Relaxed structures from a DFT study of an adlayer of cod on Ru(0001)

They can include metastable forms and reference structures, such as a clean host or a free molecule. Learned potentials proposed many of the starting structures, and made any amorphous part.

A slab (C48H72Ru100), relaxed in rev-vdW-DF2 with the first 50 atoms held:
220
Lattice="13.5531 0 0 -6.7765 11.7373 0 0 0 25" pbc="T T F"
Ru 0 1.565 6
Ru 2.711 1.565 6
Ru 5.421 1.565 6
Ru 8.132 1.565 6
Ru 10.842 1.565 6
Ru -1.355 3.912 6
Ru 1.355 3.912 6
Ru 4.066 3.912 6
Ru 6.777 3.912 6
Ru 9.487 3.912 6
Ru -2.711 6.26 6
Ru 0 6.26 6
Ru 2.711 6.26 6
Ru 5.421 6.26 6
Ru 8.132 6.26 6
Ru -4.066 8.607 6
Ru -1.355 8.607 6
Ru 1.355 8.607 6
Ru 4.066 8.607 6
Ru 6.776 8.607 6
Ru -5.421 10.955 6
Ru -2.711 10.955 6
Ru 0 10.955 6
Ru 2.711 10.955 6
Ru 5.421 10.955 6
Ru 1.355 0.782 8.138
Ru 4.066 0.782 8.138
Ru 6.777 0.782 8.138
Ru 9.487 0.782 8.138
Ru 12.198 0.782 8.138
Ru 0 3.13 8.138
Ru 2.711 3.13 8.138
Ru 5.421 3.13 8.138
Ru 8.132 3.13 8.138
Ru 10.843 3.13 8.138
Ru -1.355 5.477 8.138
Ru 1.355 5.477 8.138
Ru 4.066 5.477 8.138
Ru 6.777 5.477 8.138
Ru 9.487 5.477 8.138
Ru -2.711 7.825 8.138
Ru 0 7.825 8.138
Ru 2.711 7.825 8.138
Ru 5.421 7.825 8.138
Ru 8.132 7.825 8.138
Ru -4.066 10.172 8.138
Ru -1.355 10.172 8.138
Ru 1.355 10.172 8.138
Ru 4.066 10.172 8.138
Ru 6.777 10.172 8.138
Ru 4.063 3.919 10.239
Ru -0.009 10.952 10.241
Ru -0.007 1.558 10.257
Ru 2.699 1.571 10.296
Ru 5.409 1.57 10.257
Ru 8.119 1.57 10.285
Ru 10.846 1.558 10.28
Ru -1.368 3.92 10.277
Ru 1.362 3.904 10.299
Ru 6.772 3.909 10.273
Ru 9.482 3.912 10.252
Ru -0.01 6.247 10.27
Ru -2.718 6.258 10.271
Ru 2.707 6.258 10.276
Ru 5.404 6.285 10.306
Ru 8.135 6.252 10.273
Ru -4.058 8.604 10.26
Ru -1.389 8.626 10.268
Ru 1.355 8.605 10.251
Ru 4.063 8.611 10.269
Ru 6.764 8.617 10.296
Ru -2.702 10.949 10.283
Ru -5.439 10.97 10.288
Ru 2.719 10.95 10.274
Ru 5.421 10.961 10.261
Ru 1.326 0.773 12.327
Ru 4.046 0.781 12.329
Ru 6.77 0.786 12.314
Ru 9.431 0.758 12.322
Ru -0.009 3.139 12.318
Ru 5.411 3.132 12.316
Ru 8.089 3.113 12.309
Ru 10.842 3.141 12.35
Ru -1.385 5.481 12.329
Ru 4.06 5.455 12.335
Ru 6.76 5.454 12.334
Ru -2.702 7.819 12.312
Ru 8.155 7.847 12.309
Ru -0.004 7.856 12.311
Ru -4.102 10.184 12.321
Ru 1.346 10.193 12.289
Ru 4.044 10.17 12.315
Ru 1.303 5.523 12.405
Ru 2.609 7.826 12.382
Ru 6.769 10.185 12.355
Ru 12.098 0.826 12.501
Ru 2.73 3.106 12.491
Ru 9.43 5.499 12.476
Ru 5.434 7.856 12.494
Ru -1.415 10.209 12.506
C 1.299 7.69 14.211
H 0.179 8.035 14.17
C 11.67 1.995 14.292
H 10.765 2.702 14.269
C 8.205 5.249 14.284
H 7.102 5.548 14.271
H 4.502 0.372 14.404
H 9.053 0.676 14.417
C 3.656 3.834 14.42
H 3.55 4.943 14.384
C 9.09 6.395 14.395
H 8.567 7.39 14.377
C 5.644 9.158 14.42
C -1.438 11.357 14.388
C 11.269 0.624 14.515
C 1.26 6.238 14.528
C 2.399 3.151 14.613
C 5.739 7.72 14.616
H 1.773 9.72 14.593
C -1.943 10.015 14.591
H -4.063 10.466 14.553
H -0.834 5.655 14.676
H 4.658 9.598 14.65
H 6.934 10.953 14.687
H 7.867 3.17 14.766
H -0.37 3.427 14.77
H 1.533 3.792 14.751
H 6.777 7.45 14.836
H 6.889 1.068 14.889
H 1.65 1.167 14.993
H 5.721 4.009 15.033
H 2.185 5.913 15.024
H 7.712 9.398 14.988
H 12.028 0.068 15.071
C 9.899 0.337 15.078
H -2.592 7.16 15.104
C 1.921 8.755 15.124
H -1.227 9.334 15.065
C 6.767 9.943 15.112
C -0.833 2.537 15.218
H 9.447 3.798 15.229
C 8.381 4.054 15.2
H 3.805 6.891 15.167
H 3.008 8.622 15.165
H -3.67 8.851 15.191
C -3.328 9.891 15.176
H 2.992 10.994 15.203
H 0.53 11.122 15.229
C 6.481 0.107 15.264
H -0.057 1.774 15.332
H 5.05 2.422 15.339
C 0.062 5.749 15.334
H 3.325 1.392 15.401
C 2.353 1.893 15.446
C 4.807 3.49 15.357
H -2.814 5.449 15.377
C -3.342 6.413 15.409
C 4.833 6.953 15.545
H 5.212 5.926 15.587
H 0.29 4.742 15.696
H 9.54 2.125 16.243
H -0.752 7.543 16.265
C 9.682 1.056 16.441
H 11.215 3.483 16.48
H 0.313 9.208 16.486
H -3.437 11.591 16.51
C -1.414 2.895 16.615
H 7.23 5.207 16.637
C -0.354 6.563 16.578
C 1.381 8.957 16.56
C 6.471 10.089 16.64
C -3.398 10.499 16.61
C 6.007 0.329 16.73
H 5.114 0.968 16.699
C 7.86 4.299 16.654
H 3.492 4.555 16.729
C 4.414 3.951 16.815
H 8.673 7.088 16.786
H 5.4 10.319 16.768
H 8.746 0.681 16.883
C 1.964 2.148 16.937
H 7.204 3.466 16.946
C -3.846 6.71 16.857
H 4.25 8.505 16.93
H 1.48 3.141 17.001
C 4.79 7.544 16.975
H 1.877 9.861 16.959
H 7.016 10.972 17.011
H -0.708 3.562 17.137
H -1.183 6.023 17.062
H -4.344 10.191 17.078
H 1.2 1.418 17.244
H 5.188 4.631 17.195
H 6.774 0.92 17.256
H -3.245 7.524 17.286
C 10.811 0.884 17.411
C 11.878 1.693 17.484
C 1.557 7.828 17.533
C 6.858 8.886 17.452
C -2.242 10.155 17.502
C -1.089 10.842 17.544
C 0.762 6.752 17.551
H 4.19 6.869 17.605
C 6.133 7.767 17.597
C 8.941 4.459 17.688
C 4.195 2.875 17.84
C 9.749 5.524 17.781
C 3.109 2.095 17.91
H 7.833 8.929 17.948
H 10.763 0.021 18.086
H 12.653 1.453 18.22
H 6.55 6.952 18.2
H -2.343 9.281 18.155
H -0.317 10.501 18.241
H 0.942 5.956 18.284
H 2.361 7.911 18.267
H 9.085 3.631 18.39
H 4.986 2.729 18.583
H -3.037 5.524 18.563
H 3.058 1.344 18.705

A slab (C48H72Ru100), relaxed in rev-vdW-DF2 with the first 50 atoms held:
220
Lattice="13.5531 0 0 -6.7765 11.7373 0 0 0 25" pbc="T T F"
Ru 0 1.565 6
Ru 2.711 1.565 6
Ru 5.421 1.565 6
Ru 8.132 1.565 6
Ru 10.842 1.565 6
Ru -1.355 3.912 6
Ru 1.355 3.912 6
Ru 4.066 3.912 6
Ru 6.777 3.912 6
Ru 9.487 3.912 6
Ru -2.711 6.26 6
Ru 0 6.26 6
Ru 2.711 6.26 6
Ru 5.421 6.26 6
Ru 8.132 6.26 6
Ru -4.066 8.607 6
Ru -1.355 8.607 6
Ru 1.355 8.607 6
Ru 4.066 8.607 6
Ru 6.776 8.607 6
Ru -5.421 10.955 6
Ru -2.711 10.955 6
Ru 0 10.955 6
Ru 2.711 10.955 6
Ru 5.421 10.955 6
Ru 1.355 0.782 8.138
Ru 4.066 0.782 8.138
Ru 6.777 0.782 8.138
Ru 9.487 0.782 8.138
Ru 12.198 0.782 8.138
Ru 0 3.13 8.138
Ru 2.711 3.13 8.138
Ru 5.421 3.13 8.138
Ru 8.132 3.13 8.138
Ru 10.843 3.13 8.138
Ru -1.355 5.477 8.138
Ru 1.355 5.477 8.138
Ru 4.066 5.477 8.138
Ru 6.777 5.477 8.138
Ru 9.487 5.477 8.138
Ru -2.711 7.825 8.138
Ru 0 7.825 8.138
Ru 2.711 7.825 8.138
Ru 5.421 7.825 8.138
Ru 8.132 7.825 8.138
Ru -4.066 10.172 8.138
Ru -1.355 10.172 8.138
Ru 1.355 10.172 8.138
Ru 4.066 10.172 8.138
Ru 6.777 10.172 8.138
Ru 9.486 3.916 10.237
Ru 5.414 6.249 10.241
Ru 8.122 6.261 10.248
Ru -2.712 10.955 10.25
Ru 5.41 1.55 10.27
Ru -0.017 1.575 10.256
Ru 2.722 1.555 10.289
Ru 8.115 1.583 10.304
Ru 10.847 1.557 10.268
Ru -1.341 3.922 10.268
Ru 1.356 3.924 10.272
Ru 4.061 3.919 10.268
Ru 6.792 3.889 10.296
Ru -2.712 6.268 10.287
Ru 0.008 6.259 10.278
Ru 2.692 6.259 10.277
Ru -4.068 8.613 10.275
Ru -1.366 8.607 10.287
Ru 1.353 8.599 10.273
Ru 4.062 8.594 10.282
Ru 6.749 8.597 10.27
Ru -5.431 10.954 10.275
Ru -0.014 10.97 10.273
Ru 2.71 10.957 10.264
Ru 5.416 10.963 10.254
Ru 1.314 0.742 12.338
Ru 6.747 0.776 12.337
Ru 9.478 0.806 12.326
Ru -0.052 3.147 12.323
Ru 5.428 3.122 12.312
Ru 2.723 3.164 12.308
Ru 10.851 3.156 12.302
Ru -1.356 5.441 12.305
Ru 4.058 5.486 12.311
Ru 6.721 5.493 12.321
Ru 9.477 5.455 12.319
Ru 0.002 7.831 12.344
Ru 2.676 7.824 12.324
Ru 8.141 7.864 12.302
Ru -4.109 10.175 12.306
Ru 1.353 10.192 12.322
Ru 4.057 10.174 12.34
Ru 6.775 10.159 12.305
Ru 12.128 0.777 12.407
Ru -1.353 10.2 12.378
Ru 3.964 0.826 12.534
Ru 8.14 3.149 12.515
Ru -2.736 7.787 12.463
Ru 5.447 7.798 12.493
Ru 1.338 5.487 12.637
H 1.377 1.158 14.136
H 2.898 2.886 14.234
H -3.502 7.261 14.177
C -1.551 8.371 14.234
C 2.474 0.762 14.29
C 3.407 1.872 14.342
H 8.772 5.202 14.345
C 5.794 6.488 14.337
C 11.121 0.325 14.354
C 8.951 4.091 14.396
H 6.833 6.079 14.424
H -0.516 7.981 14.387
C 4.077 10.611 14.426
H 10.165 0.907 14.454
H -0.52 3.578 14.521
C -1.592 9.817 14.476
H 1.927 10.514 14.526
C 7.728 3.347 14.621
C 5.785 7.918 14.587
C 1.318 4.714 14.687
H 3.77 5.817 14.748
C 0.841 6.057 14.716
H -2.617 10.144 14.659
H 6.819 3.941 14.766
H -0.254 6.108 14.803
H 7.911 8.155 14.85
H 4.956 10.108 14.841
H 11.028 4.348 14.928
C -2.58 7.466 14.873
H 6.994 1.4 15.021
H 5.003 4.597 15.048
H -2.168 6.459 15.046
H 4.836 8.258 15.022
H 2.785 9.044 15.035
H 5.215 2.671 15.121
H 2.334 4.587 15.076
C 4.793 5.671 15.142
H 6.979 9.646 15.059
C 2.813 10.139 15.101
H -4.9 10.605 15.102
H 13.061 0.23 15.235
H 12.399 1.861 15.171
H 0.842 2.679 15.239
C 0.363 3.665 15.2
C 10.135 3.833 15.316
C 6.965 8.559 15.269
H -0.358 11.397 15.286
C 12.14 0.82 15.381
H 8.694 1.567 15.37
H 10.392 2.768 15.367
H 1.179 8.066 15.419
C -4.381 11.514 15.439
C 4.42 1.994 15.463
C 7.733 2.09 15.46
H 2.597 7.03 15.514
H 0.301 9.784 15.459
C -0.633 10.357 15.518
H 4.908 1.024 15.626
C 1.507 7.042 15.643
H -3.37 11.215 15.722
H -3.61 9.024 15.982
C -3.213 8.018 16.17
H -4.066 7.374 16.425
H 1.212 1.299 16.478
H -0.79 4.957 16.5
H 2.879 3.054 16.572
C -0.179 4.046 16.608
H 8.875 4.992 16.643
C 4.805 6.083 16.641
C 2.61 10.577 16.579
H 2.386 11.656 16.6
C 1.708 0.347 16.724
C 9.784 4.375 16.743
H 4.429 7.116 16.725
C 3.827 2.538 16.798
C 6.919 8.371 16.81
C 11.705 0.741 16.874
H 10.736 1.252 16.974
C 7.386 2.302 16.958
H 6.715 3.175 17.032
H -0.85 3.254 16.972
H 1.727 10.059 16.985
C -1.158 10.326 16.978
H -2.099 10.895 17.034
H -5.867 11.397 17.037
H 10.584 5.053 17.076
C 1.136 6.779 17.13
H 5.953 8.778 17.142
H 4.499 3.315 17.189
H 4.091 5.441 17.177
H 0.043 6.885 17.195
H 6.788 1.442 17.301
C 6.162 5.987 17.27
C 7.079 6.966 17.324
C -2.233 8.02 17.305
H 7.699 9.007 17.262
C 3.808 10.291 17.424
H 12.426 1.344 17.451
C 4.855 11.124 17.513
C 0.926 4.293 17.591
C -1.355 8.983 17.625
H -0.445 10.9 17.595
H 6.429 5.025 17.72
H 1.555 7.611 17.724
C 9.565 3.338 17.812
C 1.533 5.477 17.773
H 8.022 6.738 17.83
C 2.666 0.563 17.862
C 3.605 1.52 17.883
C 8.548 2.468 17.903
H -2.213 7.105 17.91
H 3.845 9.324 17.939
H 5.715 10.819 18.118
H 1.285 3.428 18.16
H 2.351 5.52 18.5
H -0.699 8.776 18.477
H 10.331 3.289 18.594
H 4.282 1.561 18.743
H -4.162 11.599 18.701
H 8.564 1.781 18.756

A slab (C56H84Ru100), relaxed in rev-vdW-DF2 with the first 50 atoms held:
240
Lattice="13.5531 0 0 -6.7765 11.7373 0 0 0 25" pbc="T T F"
Ru 0 1.565 6
Ru 2.711 1.565 6
Ru 5.421 1.565 6
Ru 8.132 1.565 6
Ru 10.842 1.565 6
Ru -1.355 3.912 6
Ru 1.355 3.912 6
Ru 4.066 3.912 6
Ru 6.777 3.912 6
Ru 9.487 3.912 6
Ru -2.711 6.26 6
Ru 0 6.26 6
Ru 2.711 6.26 6
Ru 5.421 6.26 6
Ru 8.132 6.26 6
Ru -4.066 8.607 6
Ru -1.355 8.607 6
Ru 1.355 8.607 6
Ru 4.066 8.607 6
Ru 6.776 8.607 6
Ru -5.421 10.955 6
Ru -2.711 10.955 6
Ru 0 10.955 6
Ru 2.711 10.955 6
Ru 5.421 10.955 6
Ru 1.355 0.782 8.138
Ru 4.066 0.782 8.138
Ru 6.777 0.782 8.138
Ru 9.487 0.782 8.138
Ru 12.198 0.782 8.138
Ru 0 3.13 8.138
Ru 2.711 3.13 8.138
Ru 5.421 3.13 8.138
Ru 8.132 3.13 8.138
Ru 10.843 3.13 8.138
Ru -1.355 5.477 8.138
Ru 1.355 5.477 8.138
Ru 4.066 5.477 8.138
Ru 6.777 5.477 8.138
Ru 9.487 5.477 8.138
Ru -2.711 7.825 8.138
Ru 0 7.825 8.138
Ru 2.711 7.825 8.138
Ru 5.421 7.825 8.138
Ru 8.132 7.825 8.138
Ru -4.066 10.172 8.138
Ru -1.355 10.172 8.138
Ru 1.355 10.172 8.138
Ru 4.066 10.172 8.138
Ru 6.777 10.172 8.138
Ru 1.357 8.62 10.245
Ru 0.003 1.534 10.276
Ru 8.151 1.549 10.269
Ru 2.7 1.559 10.282
Ru 5.429 1.571 10.268
Ru 10.861 1.561 10.251
Ru -1.365 3.921 10.252
Ru 1.357 3.913 10.256
Ru 4.07 3.935 10.285
Ru 6.776 3.923 10.274
Ru 9.487 3.908 10.269
Ru -2.715 6.24 10.271
Ru 5.407 6.242 10.29
Ru 8.131 6.244 10.253
Ru -0.005 6.268 10.285
Ru 2.717 6.259 10.251
Ru -4.068 8.595 10.25
Ru -1.336 8.616 10.268
Ru 4.071 8.585 10.264
Ru 6.779 8.616 10.31
Ru -5.447 10.946 10.289
Ru -2.694 10.94 10.286
Ru -0.01 10.945 10.266
Ru 2.707 10.965 10.29
Ru 5.438 10.952 10.273
Ru 4.092 0.798 12.32
Ru 6.79 0.801 12.295
Ru 12.203 0.786 12.341
Ru 0.054 3.093 12.324
Ru 2.66 3.149 12.321
Ru 5.427 3.131 12.31
Ru 10.878 3.094 12.332
Ru 8.105 3.153 12.297
Ru -1.344 5.457 12.31
Ru 1.362 5.486 12.301
Ru 6.788 5.456 12.309
Ru -2.674 7.833 12.262
Ru 2.702 7.816 12.313
Ru 5.417 7.828 12.342
Ru 8.19 7.772 12.297
Ru -4.083 10.133 12.313
Ru 1.33 10.165 12.331
Ru 4.071 10.177 12.302
Ru 1.351 0.778 12.426
Ru 9.507 0.795 12.458
Ru 9.541 5.464 12.517
Ru 0.033 7.79 12.467
Ru 4.085 5.477 12.62
Ru 6.769 10.082 12.636
Ru -1.472 10.234 12.554
H 3.908 0.516 14.139
C 1.144 2.79 14.167
H 2.251 3.155 14.194
H 5.803 7.852 14.247
C 1.288 8.45 14.247
H -3.996 10.288 14.175
H 10.337 2.883 14.303
H 9.128 7.562 14.299
C 5.817 9 14.343
C -2.846 10.122 14.29
H 4.225 10.463 14.34
C -2.131 11.383 14.338
C 10.424 1.762 14.351
C 9.083 6.449 14.377
H -2.302 6.452 14.437
H 2.196 7.812 14.362
H 0.787 10.56 14.378
C 9.108 1.17 14.487
H 7.049 1.733 14.548
H 4.595 2.752 14.478
C -3.191 5.803 14.528
H 7.022 6.258 14.544
C 1.217 1.367 14.572
H 0.679 4.788 14.603
C 4.797 4.924 14.588
C 0.085 7.73 14.605
H 8.171 3.088 14.653
H 3.763 8.762 14.669
H 7.901 8.77 14.743
H 0.239 0.971 14.844
C 3.53 5.544 14.831
H -0.718 8.431 14.763
C 7.076 9.48 14.812
H 2.45 10.179 14.794
H -0.652 3.726 14.914
H 2.679 4.869 14.946
H 5.591 5.597 14.902
C 4.518 9.516 14.895
C 1.438 9.808 14.904
H 9.133 0.217 15.02
C 8.005 2.04 14.999
H 6.185 3.38 14.987
C 0.435 3.809 15.042
C 5.108 3.538 15.082
H -2.67 8.115 15.094
H 11.886 0.394 15.16
C 7.89 5.996 15.174
H 7.862 4.905 15.29
H 5.579 1.183 15.369
C 11.419 1.353 15.424
C -2.587 9.157 15.42
H -0.256 11.483 15.414
H 2.727 0.132 15.503
C 5.502 0.105 15.523
H 3.08 1.827 15.474
H 12.238 2.074 15.476
H -2.206 4.175 15.539
H -0.654 5.936 15.527
C 2.267 1.111 15.653
C 10.491 4.846 15.68
H 1.085 6.181 15.663
C 0.121 6.694 15.696
H -1.54 9.316 15.677
H 9.619 4.196 15.751
H 4.52 7.158 15.834
C 3.577 6.601 15.92
H 2.764 7.336 15.892
H -5.35 10.853 15.888
H 6.54 11.259 15.905
C 7.218 10.408 15.994
H 7.857 7.759 16.377
H -0.096 9.73 16.404
C 0.983 9.902 16.388
C 4.397 9.919 16.377
C 7.85 1.982 16.541
C 0.796 3.79 16.543
C 7.643 6.691 16.517
H 3.346 10.164 16.538
H 4.938 10.842 16.541
C 4.678 3.362 16.557
H 3.597 3.537 16.599
H 1.871 3.596 16.63
H 6.561 6.656 16.699
H -3.966 10.227 16.689
H 1.123 10.951 16.685
H 10.03 0.395 16.782
H 7.842 0.915 16.813
C 10.789 1.185 16.844
H 6.858 2.361 16.799
H -2.474 6.604 16.779
C -3.345 9.328 16.75
H 4.829 2.325 16.868
H -4.004 8.469 16.908
C 5.068 0.004 17.033
H 0.621 4.788 16.962
C -2.856 5.601 17.021
H 4.029 0.338 17.09
C -0.106 7.216 17.143
H -0.97 7.897 17.138
C 1.92 1.171 17.196
C 3.514 5.974 17.347
C 8.857 2.684 17.394
C 0.059 2.802 17.371
H 2.751 5.185 17.354
C 4.829 8.967 17.438
H 5.655 0.792 17.525
H 11.582 0.801 17.503
C 10.147 2.354 17.515
C 5.347 4.283 17.524
C 1.54 9.071 17.5
C 7.169 9.864 17.459
H 2.127 0.187 17.64
H -2.04 5.109 17.57
C 0.564 1.603 17.658
H 2.655 1.849 17.667
H -0.921 3.094 17.75
H 8.104 9.352 17.698
C 8.314 6.228 17.773
H -0.416 6.359 17.757
H 6.314 3.992 17.944
C 4.81 5.453 17.882
C 1.012 7.899 17.862
H 4.088 8.302 17.871
C 6.062 8.985 17.936
C -2.41 9.493 17.91
H 8.498 3.55 17.951
C 9.557 5.776 17.985
H 3.135 6.738 18.033
C -1.594 10.551 17.956
H 2.314 9.512 18.133
H 7.188 10.753 18.116
H 10.759 2.959 18.189
H -0.003 0.919 18.295
H 5.346 6.09 18.592
H 7.682 6.311 18.666
H -2.368 8.721 18.683
H 1.376 7.418 18.774
H 6.312 8.329 18.777
H -0.864 10.63 18.767
H 9.806 5.535 19.026

A slab (C56H84Ru100), relaxed in rev-vdW-DF2 with the first 50 atoms held:
240
Lattice="13.5531 0 0 -6.7765 11.7373 0 0 0 25" pbc="T T F"
Ru 0 1.565 6
Ru 2.711 1.565 6
Ru 5.421 1.565 6
Ru 8.132 1.565 6
Ru 10.842 1.565 6
Ru -1.355 3.912 6
Ru 1.355 3.912 6
Ru 4.066 3.912 6
Ru 6.777 3.912 6
Ru 9.487 3.912 6
Ru -2.711 6.26 6
Ru 0 6.26 6
Ru 2.711 6.26 6
Ru 5.421 6.26 6
Ru 8.132 6.26 6
Ru -4.066 8.607 6
Ru -1.355 8.607 6
Ru 1.355 8.607 6
Ru 4.066 8.607 6
Ru 6.776 8.607 6
Ru -5.421 10.955 6
Ru -2.711 10.955 6
Ru 0 10.955 6
Ru 2.711 10.955 6
Ru 5.421 10.955 6
Ru 1.355 0.782 8.138
Ru 4.066 0.782 8.138
Ru 6.777 0.782 8.138
Ru 9.487 0.782 8.138
Ru 12.198 0.782 8.138
Ru 0 3.13 8.138
Ru 2.711 3.13 8.138
Ru 5.421 3.13 8.138
Ru 8.132 3.13 8.138
Ru 10.843 3.13 8.138
Ru -1.355 5.477 8.138
Ru 1.355 5.477 8.138
Ru 4.066 5.477 8.138
Ru 6.777 5.477 8.138
Ru 9.487 5.477 8.138
Ru -2.711 7.825 8.138
Ru 0 7.825 8.138
Ru 2.711 7.825 8.138
Ru 5.421 7.825 8.138
Ru 8.132 7.825 8.138
Ru -4.066 10.172 8.138
Ru -1.355 10.172 8.138
Ru 1.355 10.172 8.138
Ru 4.066 10.172 8.138
Ru 6.777 10.172 8.138
Ru -1.377 3.916 10.25
Ru 4.076 3.908 10.239
Ru 8.129 1.548 10.259
Ru -0.009 1.556 10.251
Ru 2.734 1.58 10.274
Ru 5.412 1.567 10.254
Ru 10.824 1.588 10.291
Ru 1.36 3.907 10.275
Ru 6.768 3.905 10.279
Ru 9.497 3.908 10.277
Ru 2.699 6.246 10.268
Ru -2.714 6.255 10.27
Ru -0.008 6.275 10.305
Ru 5.408 6.27 10.254
Ru 8.138 6.259 10.259
Ru -4.068 8.606 10.265
Ru -1.334 8.598 10.281
Ru 1.333 8.611 10.302
Ru 4.064 8.607 10.277
Ru 6.763 8.609 10.258
Ru -5.43 10.949 10.275
Ru 0.014 10.93 10.288
Ru 5.429 10.939 10.27
Ru -2.705 10.958 10.283
Ru 2.72 10.953 10.252
Ru 9.47 0.747 12.33
Ru 12.193 0.744 12.274
Ru 1.366 0.796 12.313
Ru 6.737 0.789 12.291
Ru -0.038 3.122 12.289
Ru 8.144 3.101 12.323
Ru -1.401 5.453 12.32
Ru 1.356 5.472 12.335
Ru 4.049 5.473 12.288
Ru 6.749 5.51 12.306
Ru 2.711 7.807 12.326
Ru 5.409 7.826 12.313
Ru 8.17 7.842 12.323
Ru -4.061 10.196 12.31
Ru -1.366 10.18 12.334
Ru 4.061 10.164 12.311
Ru 4.059 0.792 12.424
Ru 2.683 3.112 12.352
Ru 9.503 5.52 12.389
Ru -2.795 7.861 12.371
Ru 10.832 3.054 12.549
Ru 5.531 3.174 12.498
Ru 1.364 10.22 12.502
Ru 6.743 10.176 12.481
Ru -0.03 7.692 12.584
H 6.817 5.335 14.144
C 2.368 2.17 14.246
H -0.487 2.359 14.182
H 8.016 3.36 14.173
C 6.12 4.398 14.209
C -4.022 7.726 14.249
H 8.375 7.827 14.247
H 11.124 0.964 14.294
H 1.48 1.464 14.261
C -1.467 2.905 14.31
C 6.877 3.172 14.322
C 5.72 9.483 14.338
C 9.803 6.28 14.436
C 1.027 6.736 14.383
H 2.786 8.091 14.365
H 8.572 0.586 14.468
C 3.569 1.339 14.51
C 10.946 2.04 14.496
H 0.921 5.639 14.529
H 4.769 10.03 14.462
H -1.28 10.182 14.535
C 0.857 10.398 14.516
H -2.687 6.124 14.63
H 6.34 7.396 14.639
C 6.849 10.358 14.618
C 2.012 11.246 14.555
H 6.038 0.113 14.728
H 4.428 1.973 14.749
H 2.5 4.26 14.74
H -0.756 4.84 14.691
H 4.344 5.415 14.664
H 3.089 6.384 14.791
C -0.163 7.446 14.825
H -4.03 9.746 14.831
C 2.368 7.194 14.921
H -0.006 8.508 14.947
H 7.747 9.812 14.92
H -2.492 8.99 15.02
H 1.152 9.455 14.975
C -0.49 10.818 15.014
H 0.955 3.556 15.055
H 4.665 7.727 15.065
C 5.673 8.152 15.095
C 2.022 3.36 15.157
C -1.344 4.079 15.228
C 4.996 4.684 15.172
C -3.557 8.827 15.212
H 12.407 0.232 15.308
H 0.555 0.625 15.312
H 4.404 3.775 15.255
H 8.863 4.557 15.274
H -2.337 4.505 15.376
H -2.707 11.184 15.385
H 7.313 1.423 15.495
C 8.961 5.62 15.512
H 7.948 6.045 15.456
H 3.341 9.844 15.488
H -4.4 11.583 15.493
C 6.619 11.553 15.513
C 3.386 0.268 15.587
C 6.754 2.354 15.593
H 9.183 1.671 15.688
H 5.714 2.049 15.746
C 10.115 2.233 15.75
C 2.972 10.861 15.67
H 3.862 11.493 15.696
H 9.825 3.28 15.845
H -1.234 5.939 15.962
C -0.991 6.987 16.009
H -1.942 7.508 15.983
C 2.326 7.643 16.392
H 1.547 8.407 16.447
H -0.249 2.768 16.544
H 6.345 5.659 16.543
C 6.168 8.349 16.543
H 7.172 8.774 16.454
C -0.565 10.59 16.546
C 2.462 3.337 16.638
C -0.68 3.779 16.609
H 7.615 4.074 16.596
C 5.328 5.242 16.584
H 3.279 8.13 16.637
H 3.545 3.168 16.651
H 0.165 4.461 16.748
H -0.028 9.653 16.727
H 11.85 1.419 16.778
H 4.658 6.089 16.776
C -3.677 8.855 16.798
C 7.23 3.092 16.885
H -1.598 10.408 16.853
H 2.313 4.363 16.995
C 9.479 5.762 16.974
H -3 5.982 16.953
H 6.315 7.376 17.013
H -3.811 9.921 17.028
C 6.755 11.257 17.028
C 3.626 0.701 17.07
H 4.415 1.472 17.081
C 10.863 1.807 17.06
C 2.368 10.786 17.12
H -2.679 8.616 17.195
H 1.902 9.805 17.231
H -5.829 10.749 17.181
H 8.069 2.547 17.328
C 2.008 6.623 17.43
C 0.047 11.65 17.403
H 0.078 0.487 17.535
H 10.338 0.981 17.537
H 9.396 4.79 17.476
C -0.443 7.198 17.459
C 5.379 9.199 17.477
C 8.136 0.023 17.634
C 1.892 2.392 17.64
H -2.737 11.584 17.622
C -4.646 8.108 17.675
H -0.262 8.264 17.659
C 5.665 10.485 17.705
C -1.556 3.84 17.823
C 5.27 4.3 17.755
C 8.767 6.785 17.796
H 3.228 10.762 17.8
H 6.148 0.633 17.864
C 2.458 1.202 17.857
C 6.162 3.315 17.91
H 2.838 6.06 17.866
C 0.77 6.426 17.902
C 11.066 2.909 18.048
H -1.284 6.931 18.122
H 4.586 8.723 18.064
H 8.476 0.815 18.307
H 1.056 2.713 18.268
H 8.298 8.736 18.334
H 4.488 4.449 18.505
H -1.419 4.662 18.531
H 8.039 6.411 18.525
H 5.096 11.028 18.466
H 2.072 0.554 18.649
H 0.63 5.688 18.699
H 6.113 2.665 18.789
H 10.432 2.955 18.94
